Relaxed structures: amorphous Hf95Si5 oxide

A learned potential made each cell by melting and quenching, and DFT then relaxed it at 0 K.

A cell of the glass, with its volume free (Hf32O66Si), relaxed in r2SCAN+rVV10:
99
Lattice="10.7243 0 0 0 10.7243 0 0 0 10.7243" pbc="T T T"
O 0.995 4.168 0.103
Hf 9.182 2.018 0.343
Hf 0.805 6.26 0.266
O 10.708 8.227 0.265
Hf 6.437 0.027 0.421
O 6.921 5.32 0.628
O 2.835 0.162 0.688
Hf 6.231 3.419 0.822
Hf 1.798 9.097 1.02
O 4.811 7.5 1.068
O 7.518 1.565 1.417
O 8.718 9.916 1.397
O 4.39 4.341 1.468
O 0.11 1.865 1.622
O 9.101 3.647 1.581
O 1.975 7.289 1.658
O 2.503 2.761 1.781
Hf 8.643 5.62 1.792
O 0.452 10.261 1.965
Hf 0.557 3.787 2.107
O 10.617 5.751 2.08
O 7.721 7.364 2.096
Hf 3.706 6.307 2.153
Hf 1.967 0.937 2.445
O 5.935 10.619 2.409
Si 9.71 10.047 2.649
O 5.969 2.856 2.777
O 2.817 9.719 2.842
O 2.279 4.905 2.851
Hf 4.068 3.414 3.343
O 5.128 5.712 3.434
Hf 7.078 1.374 3.535
O 9.08 0.591 3.572
O 3.672 1.387 3.597
O 9.936 8.786 3.576
O 7.799 5.276 3.809
Hf 6.695 7.028 3.761
Hf 4.503 10.197 3.795
O 0.209 3.647 4.137
O 5.198 8.351 4.171
O 0.975 0.904 4.31
O 2.911 7.011 4.253
Hf 10.044 2.046 4.808
Hf 1.852 5.406 4.776
O 8.072 2.678 4.877
O 2.815 3.635 4.927
O 6.105 0.387 5.02
O 5.265 3.433 5.092
O 0.151 6.24 5.19
O 8.041 7.816 5.23
Hf 10.071 7.961 5.347
Hf 6.976 4.444 5.608
O 3.681 10.08 5.721
O 6.008 6.346 5.808
Hf 4.177 7.465 5.806
Hf 1.925 0.231 6.006
O 0.648 9.341 6.161
O 3.38 5.567 6.455
Hf 3.867 3.425 6.643
O 10.311 1.422 6.696
O 2.154 2.139 6.722
O 5.547 8.609 6.894
Hf 5.864 10.606 7.048
O 8.107 5.486 7.058
Hf 7.283 7.574 7.104
O 2.738 7.828 7.285
O 7.784 9.679 7.32
O 5.837 3.999 7.358
O 9.877 7.575 7.383
O 7.272 1.409 7.57
O 4.591 1.605 7.605
O 10.664 4.26 7.81
Hf 9.01 0.496 8.047
O 1.901 10.609 8.005
Hf 1.016 8.663 8.149
Hf 0.991 2.677 8.277
O 2.733 4.147 8.431
Hf 9.625 5.827 8.392
Hf 3.095 6.188 8.525
Hf 6.076 2.619 8.72
O 5.004 6.716 8.834
O 1.001 6.644 8.911
O 10.094 9.695 8.887
O 7.908 7.338 9.103
O 5.245 10.358 9.14
O 10.175 1.792 9.298
Hf 3.318 0.191 9.465
O 2.415 2.014 9.647
O 2.37 8.972 9.784
O 5.013 3.939 9.878
O 8.174 0.259 9.969
O 7.65 3.022 9.986
Hf 8.888 8.899 10.327
O 9.537 5.85 10.437
Hf 6.133 6.981 10.434
Hf 3.093 3.7 10.626
O 2.897 5.792 10.581
O 5.295 1.664 10.663
O 6.831 8.842 10.712

A cell of the glass, with its volume free (Hf32O66Si), relaxed in r2SCAN+rVV10:
99
Lattice="10.6982 0 0 0 10.6982 0 0 0 10.6982" pbc="T T T"
O 3.883 0.593 0.071
O 6.297 1.854 0.141
O 0.683 3.335 0.213
O 8.922 5.801 0.219
Hf 3.373 9.102 0.223
Hf 0.256 10.038 0.152
O 0.833 6.119 0.644
O 3.353 7.13 0.688
O 8.736 3.152 0.756
Si 2.434 5.777 0.849
O 6.366 5.235 0.866
O 9.594 0.853 1.009
O 4.265 2.877 1.361
O 1.904 9.721 1.442
Hf 9.917 7.232 1.531
O 4.984 9.54 1.552
Hf 5.247 0.993 1.688
Hf 6.317 7.954 1.686
O 1.913 2.021 1.812
Hf 8.025 4.669 1.893
Hf 10.647 2.618 2.009
O 10.255 9.249 2.143
O 7.551 9.294 2.185
O 2.685 5.126 2.376
O 10.009 4.555 2.477
O 8.133 6.697 2.507
Hf 8.589 0.097 2.818
O 6.988 1.442 2.789
O 5.598 6.782 3.156
O 0.343 7.078 3.247
Hf 2.977 3.108 3.267
Hf 1.374 9.068 3.335
O 10.126 1.274 3.537
O 4.412 1.531 3.464
O 7.098 4.307 3.6
O 2.902 7.879 3.606
O 0.973 3.208 3.827
O 4.57 4.106 4.019
Hf 3.771 6.182 4.021
O 2.178 0.206 4.053
Hf 0.25 5.308 4.203
Hf 6.064 2.775 4.457
Hf 7.074 6.218 4.575
O 8.206 10.327 4.698
O 9.049 5.442 4.867
O 0.274 9.613 4.913
O 2.228 5.194 5.002
Hf 0.694 1.243 5.142
Hf 3.85 0.344 5.246
O 5.827 0.817 5.319
O 8.199 7.712 5.412
O 2.904 2.234 5.518
O 5.087 6.495 5.567
O 7.872 2.625 5.651
O 3.709 9.269 5.955
Hf 9.407 9.262 6.026
O 0.239 5.926 6.223
Hf 7.553 0.732 6.293
O 9.766 0.664 6.507
O 0.397 2.855 6.47
O 5.582 3.244 6.509
O 7.159 5.331 6.468
Hf 9.042 6.382 6.816
O 1.573 0.226 7
Hf 1.451 4.557 7.017
Hf 3.833 2.702 7.316
O 3.464 4.721 7.346
O 7.76 9.771 7.334
Hf 7.5 3.59 7.438
O 4.203 0.669 7.469
Hf 4.515 6.375 7.485
O 9.83 8.136 7.611
O 2.966 7.444 7.725
Hf 2.883 9.437 7.778
Hf 0.295 1.422 8.138
O 7.051 1.585 8.165
O 7.482 7.29 8.153
O 1.979 2.779 8.391
O 8.8 5.064 8.373
O 0.786 5.277 8.689
O 9.474 2.714 8.876
Hf 8.286 8.937 9.12
O 4.476 9.392 9.135
O 9.626 0.042 9.232
Hf 5.381 0.586 9.243
O 4.386 2.56 9.278
O 6.78 3.922 9.3
O 5.205 5.835 9.281
Hf 7.235 5.978 9.614
O 1.805 9.225 9.601
Hf 10.221 4.565 9.911
O 1.19 0.973 9.957
O 7.112 10.416 9.958
Hf 8.29 1.546 10.126
Hf 2.511 2.389 10.538
Hf 5.115 4.033 10.533
O 9.778 8.401 10.502
O 3.057 4.588 10.571
O 7.059 7.789 10.56
